Relaxed structures from a DFT study of these cases:
- bulk tetragonal (P4mm) BaTiO3; stress-free
- bulk CsCl-type NiAl; stress-free
- a shorted capacitor of tetragonal (P4mm) BaTiO3 (001) between Ni-ended NiAl(001) electrodes; 17 cation planes thick, ending in TiO2, CsCl-type NiAl strained to fit the film, abrupt single-domain model

They can include metastable forms, forms that only their symmetry keeps from distorting, and reference structures, such as a clean host or a free molecule. Many lattices were held, and may come from another functional. Learned potentials proposed many of the starting structures, and made any amorphous part.

A periodic stack of film and electrode (6 Al, 8 Ba, 8 Ni, 26 O and 9 Ti atoms), relaxed in r2SCAN+rVV10 with its third lattice vector free:
57
Lattice="3.9652 0 0 0 3.9652 0 0 0 44.5906" pbc="T T T"
Ba 0 0 0.006
O 1.983 0 1.983
O 0 1.983 1.983
Ti 1.983 1.983 2.101
O 1.983 1.983 3.963
Ba 0 0 4.059
O 1.983 0 6.032
O 0 1.983 6.032
Ti 1.983 1.983 6.147
O 1.983 1.983 8.007
Ba 0 0 8.103
O 1.983 0 10.075
O 0 1.983 10.075
Ti 1.983 1.983 10.189
Ba 0 0 12.144
O 1.983 1.983 12.05
O 1.983 0 14.112
O 0 1.983 14.112
Ti 1.983 1.983 14.224
O 1.983 1.983 16.086
Ba 0 0 16.178
O 1.983 0 18.143
O 0 1.983 18.143
Ti 1.983 1.983 18.252
O 1.983 1.983 20.119
Ba 0 0 20.205
O 1.983 0 22.169
O 0 1.983 22.169
Ti 1.983 1.983 22.268
O 1.983 1.983 24.149
Ba 0 0 24.222
O 1.983 0 26.187
O 0 1.983 26.187
Ti 1.983 1.983 26.26
Ba 0 0 28.234
O 1.983 1.983 28.171
O 1.983 0 30.159
O 0 1.983 30.159
Ti 1.983 1.983 30.196
Ni 1.983 0 32.051
Ni 0 1.983 32.051
Al 0 0 33.417
Al 1.983 1.983 33.415
Ni 1.983 0 34.86
Ni 0 1.983 34.86
Al 1.983 1.983 36.35
Al 0 0 36.351
Ni 1.983 0 37.843
Ni 0 1.983 37.843
Al 0 0 39.283
Al 1.983 1.983 39.28
Ni 1.983 0 40.65
Ni 0 1.983 40.65
O 1.983 0 42.548
O 0 1.983 42.548
Ti 1.983 1.983 42.655
O 1.983 1.983 44.517
